Relaxed structures from a DFT study of gaseous Ta(OMe)2; name: dimethoxotantalum

They can include metastable forms and fragments. An ion may have rearranged or come apart. Learned potentials proposed many of the starting structures.

The neutral form of Ta(OMe)2 (2 C, 6 H, 2 O and 1 Ta atoms, doublet), relaxed in ωB97X-D3(BJ):
11
pbc="F F F"
Ta 0.018 -0.015 -0.007
C 1.23 0.09 3.024
O 0.716 0.043 1.723
H 0.447 0.398 3.723
H 2.054 0.808 3.073
H 1.599 -0.897 3.314
C -1.235 -0.087 -3.022
O -0.694 -0.061 -1.732
H -1.775 0.844 -3.218
H -1.926 -0.928 -3.119
H -0.434 -0.196 -3.759

The cation of Ta(OMe)2 (2 C, 6 H, 2 O and 1 Ta atoms, charge +1, triplet), relaxed in ωB97X-D3(BJ):
11
pbc="F F F"
Ta -1.228 0.423 0.539
C 1.345 0.129 2.463
O 0.103 0.318 1.776
H 1.184 0.366 3.514
H 2.088 0.799 2.031
H 1.652 -0.911 2.35
C -1.01 -0.244 -2.61
O -1.299 0.094 -1.248
H -0.673 -1.28 -2.649
H -0.236 0.427 -2.98
H -1.927 -0.121 -3.185

The anion of Ta(OMe)2 (2 C, 6 H, 2 O and 1 Ta atoms, charge -1, triplet), relaxed in ωB97X-D3(BJ):
11
pbc="F F F"
Ta 0.002 -0.009 0
C 1.245 0.091 3.05
O 0.73 0.051 1.774
H 0.483 0.411 3.776
H 2.087 0.796 3.117
H 1.611 -0.898 3.363
C -1.245 -0.089 -3.05
O -0.728 -0.063 -1.775
H -1.791 0.839 -3.277
H -1.945 -0.929 -3.178
H -0.449 -0.2 -3.8
